Relaxed crystal structures

LiCuTe (F-43m), relaxed in r2SCAN+rVV10:
{"group": "F-43m", "cell": {"a": 6.063}, "sites": [["Li", "4a", 0, 0, 0], ["Cu", "4c", 0.25, 0.25, 0.25], ["Te", "4b", 0.5, 0.5, 0.5]]}

Li5Cu3Te4 (P-43m), relaxed in r2SCAN+rVV10:
{"group": "P-43m", "cell": {"a": 6.124}, "sites": [["Li", "1a", 0, 0, 0], ["Cu", "3c", 0, 0.5, 0.5], ["Te", "4e", 0.2519, 0.2519, 0.2519], ["Li", "4e", 0.7358, 0.7358, 0.7358]]}

Li3Cu3MgTe4 (R3m), relaxed in r2SCAN+rVV10:
{"group": "R3m", "cell": {"a": 8.576, "c": 10.525}, "sites": [["Mg", "3a", 0, 0, -0.3333], ["Cu", "9b", 0.164, 0.836, 0.2258], ["Te", "3a", 0, 0, 0.1424], ["Te", "9b", 0.831, 0.169, 0.8079], ["Li", "9b", 0.1466, 0.8534, -0.0334]]}

Li9Cu7Te8 (F-43m), relaxed in r2SCAN+rVV10:
{"group": "F-43m", "cell": {"a": 12.179}, "sites": [["Li", "4a", 0, 0, 0], ["Cu", "4b", 0.5, 0.5, 0.5], ["Cu", "24g", 0.0002, 0.25, 0.25], ["Te", "16e", 0.126, 0.126, 0.126], ["Te", "16e", 0.6248, 0.6248, 0.6248], ["Li", "16e", 0.8711, 0.8711, 0.8711], ["Li", "16e", 0.3734, 0.3734, 0.3734]]}

Li8Cu6Te7 (R3), relaxed in r2SCAN+rVV10:
{"group": "R3", "cell": {"a": 11.401, "c": 10.558}, "sites": [["Li", "3a", 0, 0, 0], ["Cu", "9b", 0.4289, 0.1422, -0.0019], ["Cu", "9b", 0.571, 0.8577, 0.0015], ["Te", "3a", 0, 0, 0.2542], ["Te", "9b", 0.7583, 0.8071, 0.9145], ["Te", "9b", 0.5714, 0.8577, 0.2504], ["Li", "3a", 0, 0, 0.7406], ["Li", "9b", 0.2469, 0.1964, 0.0873], ["Li", "9b", 0.4289, 0.1418, 0.7489]]}

Li14Cu12Te13 (R3), relaxed in r2SCAN+rVV10:
{"group": "R3", "cell": {"a": 15.497, "c": 10.528}, "sites": [["Li", "3a", 0, 0, 0], ["Cu", "9b", 0.3087, 0.0772, 0.0014], ["Cu", "9b", 0.6155, 0.1532, -0.0004], ["Cu", "9b", 0.2317, 0.309, 0.0003], ["Cu", "9b", 0.1532, 0.5378, 0.0018], ["Te", "3a", 0, 0, 0.2543], ["Te", "9b", 0.3077, 0.0769, 0.2511], ["Te", "9b", 0.6145, 0.1509, 0.2495], ["Te", "9b", 0.2302, 0.3074, 0.25], ["Te", "9b", 0.1539, 0.5382, 0.2511], ["Li", "3a", 0, 0, 0.7411], ["Li", "9b", 0.3074, 0.0777, 0.7518], ["Li", "9b", 0.6159, 0.1551, 0.7506], ["Li", "9b", 0.2313, 0.3076, 0.7502], ["Li", "9b", 0.1478, 0.5343, 0.7535]]}

Li12Cu10Te11 (P1), relaxed in r2SCAN+rVV10:
{"group": "P1", "cell": {"a": 7.447, "b": 9.616, "c": 9.622, "alpha": 107.48, "beta": 97.45, "gamma": 104.96}, "sites": [["Li", "1a", 0, 0, 0], ["Cu", "1a", 0.3648, 0.4553, 0.2735], ["Cu", "1a", 0.7274, 0.9093, 0.5439], ["Cu", "1a", 0.0917, 0.3662, 0.8173], ["Cu", "1a", 0.4539, 0.8167, 0.0913], ["Cu", "1a", 0.817, 0.273, 0.3655], ["Cu", "1a", 0.1835, 0.7267, 0.6347], ["Cu", "1a", 0.5465, 0.1832, 0.9087], ["Cu", "1a", 0.9086, 0.6337, 0.1827], ["Cu", "1a", 0.2733, 0.0908, 0.4565], ["Cu", "1a", 0.6353, 0.5444, 0.7265], ["Te", "1a", 0.1149, 0.2072, 0.2772], ["Te", "1a", 0.4785, 0.6593, 0.5448], ["Te", "1a", 0.8402, 0.1162, 0.815], ["Te", "1a", 0.2039, 0.5675, 0.0913], ["Te", "1a", 0.5674, 0.0222, 0.3635], ["Te", "1a", 0.9318, 0.4785, 0.6363], ["Te", "1a", 0.2996, 0.9305, 0.9072], ["Te", "1a", 0.6589, 0.3853, 0.1826], ["Te", "1a", 0.023, 0.8403, 0.4542], ["Te", "1a", 0.386, 0.2957, 0.7273], ["Te", "1a", 0.7471, 0.7455, 0.0006], ["Li", "1a", 0.8828, 0.7881, 0.717], ["Li", "1a", 0.5204, 0.3405, 0.4548], ["Li", "1a", 0.1635, 0.8817, 0.1887], ["Li", "1a", 0.7949, 0.432, 0.9083], ["Li", "1a", 0.4345, 0.9778, 0.6379], ["Li", "1a", 0.0689, 0.5206, 0.3642], ["Li", "1a", 0.6932, 0.0699, 0.0938], ["Li", "1a", 0.3433, 0.6154, 0.8184], ["Li", "1a", 0.9778, 0.1604, 0.5462], ["Li", "1a", 0.6141, 0.7036, 0.2715], ["Li", "1a", 0.2584, 0.2595, -0.0007]]}

NaLi4Cu5Te5 (I-4), relaxed in r2SCAN+rVV10:
{"group": "I-4", "cell": {"a": 9.674, "c": 6.134}, "sites": [["Na", "2a", 0, 0, 0], ["Li", "8g", 0.4005, 0.1997, -0.0009], ["Te", "2b", 0, 0, 0.5], ["Te", "8g", 0.4004, 0.1979, 0.5024], ["Cu", "2c", 0, 0.5, 0.25], ["Cu", "8g", 0.3976, 0.7055, 0.2441]]}

Li12Cu10Te11 (C2), relaxed in r2SCAN+rVV10:
{"group": "C2", "cell": {"a": 21.932, "b": 6.085, "c": 9.611, "beta": 105.24}, "sites": [["Li", "2a", 0, 0, 0], ["Cu", "4c", 0.1827, 0.0004, 0.9093], ["Cu", "4c", 0.3627, 0.0004, 0.8164], ["Cu", "4c", 0.546, 0.0005, 0.7253], ["Cu", "4c", 0.7272, 0.0005, 0.6361], ["Cu", "4c", 0.9086, 0.0005, 0.5437], ["Te", "4c", 0.0924, 0.2536, 0.954], ["Te", "4c", 0.2727, 0.2513, 0.8628], ["Te", "4c", 0.4539, 0.2469, 0.7688], ["Te", "4c", 0.6369, 0.2512, 0.6821], ["Te", "4c", 0.8178, 0.2495, 0.5901], ["Te", "2b", 0, 0.2488, 0.5], ["Li", "4c", 0.0949, 0.7394, 0.9529], ["Li", "4c", 0.273, 0.7502, 0.864], ["Li", "4c", 0.4527, 0.7613, 0.7631], ["Li", "4c", 0.6369, 0.7509, 0.6832], ["Li", "4c", 0.8184, 0.7506, 0.5905], ["Li", "2b", 0, 0.7505, 0.5]]}

Li12Cu10Te11 (C2), relaxed in r2SCAN+rVV10:
{"group": "C2", "cell": {"a": 21.816, "b": 6.157, "c": 9.56, "beta": 105.26}, "sites": [["Li", "2a", 0, 0.5, 0], ["Cu", "4c", 0.1852, -0.0026, 0.9086], ["Cu", "4c", 0.366, -0.0002, 0.82], ["Cu", "4c", 0.545, -0.0004, 0.7308], ["Cu", "4c", 0.7278, 0.0002, 0.6361], ["Cu", "4c", 0.9076, 0.0037, 0.5365], ["Te", "4c", 0.0935, 0.2512, 0.9534], ["Te", "4c", 0.2739, 0.2514, 0.8626], ["Te", "4c", 0.4535, 0.2483, 0.7656], ["Te", "4c", 0.6368, 0.2496, 0.6844], ["Te", "4c", 0.8184, 0.2496, 0.5911], ["Te", "2b", 0, 0.2489, 0.5], ["Li", "4c", 0.0868, 0.7978, 0.9567], ["Li", "4c", 0.274, 0.7505, 0.8624], ["Li", "4c", 0.4567, 0.7023, 0.7812], ["Li", "4c", 0.6376, 0.7577, 0.6853], ["Li", "4c", 0.8184, 0.7474, 0.5894], ["Li", "2b", 0, 0.7441, 0.5]]}
